Relaxed surfaces of Ti (P63/mmc)

Miller indices refer to the conventional cell with roughly a = 2.9 Å, c = 4.7 Å. A slab's termination, or an adsorbate's site, needn't be the most stable one. Unless it was free, the lattice is the bulk crystal's, which may come from another functional.

A (0001) slab with CO added as an adsorbate (COTi12), relaxed in RPBE with the first 6 atoms held:
14
Lattice="0 5.1384 0 -4.45 2.5692 0 0 0 21.7442" pbc="T T F"
Ti -1.483 0.856 6.213
Ti -2.967 3.426 6.213
Ti 0 3.426 6.213
Ti -2.967 1.713 8.382
Ti 0 1.713 8.382
Ti -1.483 4.282 8.382
Ti -2.883 3.479 10.826
Ti -0.094 3.463 10.826
Ti -1.475 5.913 10.801
Ti -3.022 1.76 12.963
Ti -4.394 4.329 12.979
Ti -1.482 4.274 13.441
C -1.488 0.953 14.207
O -1.489 2.322 14.345

A (0001) slab with CO added as an adsorbate (COTi12), relaxed in RPBE with the first 6 atoms held:
14
Lattice="0 5.1384 0 -4.45 2.5692 0 0 0 21.7442" pbc="T T F"
Ti -1.483 0.856 6.213
Ti -2.967 3.426 6.213
Ti 0 3.426 6.213
Ti -2.967 1.713 8.382
Ti 0 1.713 8.382
Ti -1.483 4.282 8.382
Ti -1.545 0.892 10.814
Ti -2.957 3.325 10.836
Ti -4.358 6.037 10.836
Ti -4.429 4.272 13
Ti -1.464 4.269 13
Ti -2.955 1.706 13.508
C -0.069 0.04 14.32
O -1.258 0.727 14.418

A (0001) slab (Ti12), relaxed in RPBE with the first 6 atoms held:
12
Lattice="0 5.1384 0 -4.45 2.5692 0 0 0 21.7442" pbc="T T F"
Ti -1.483 0.856 6.213
Ti -2.967 3.426 6.213
Ti 0 3.426 6.213
Ti -2.967 1.713 8.382
Ti 0 1.713 8.382
Ti -1.483 4.282 8.382
Ti -1.484 5.958 10.848
Ti -2.919 3.464 10.851
Ti -0.048 3.465 10.851
Ti -2.966 1.731 12.986
Ti -0.003 1.731 12.985
Ti -1.485 4.303 13.101
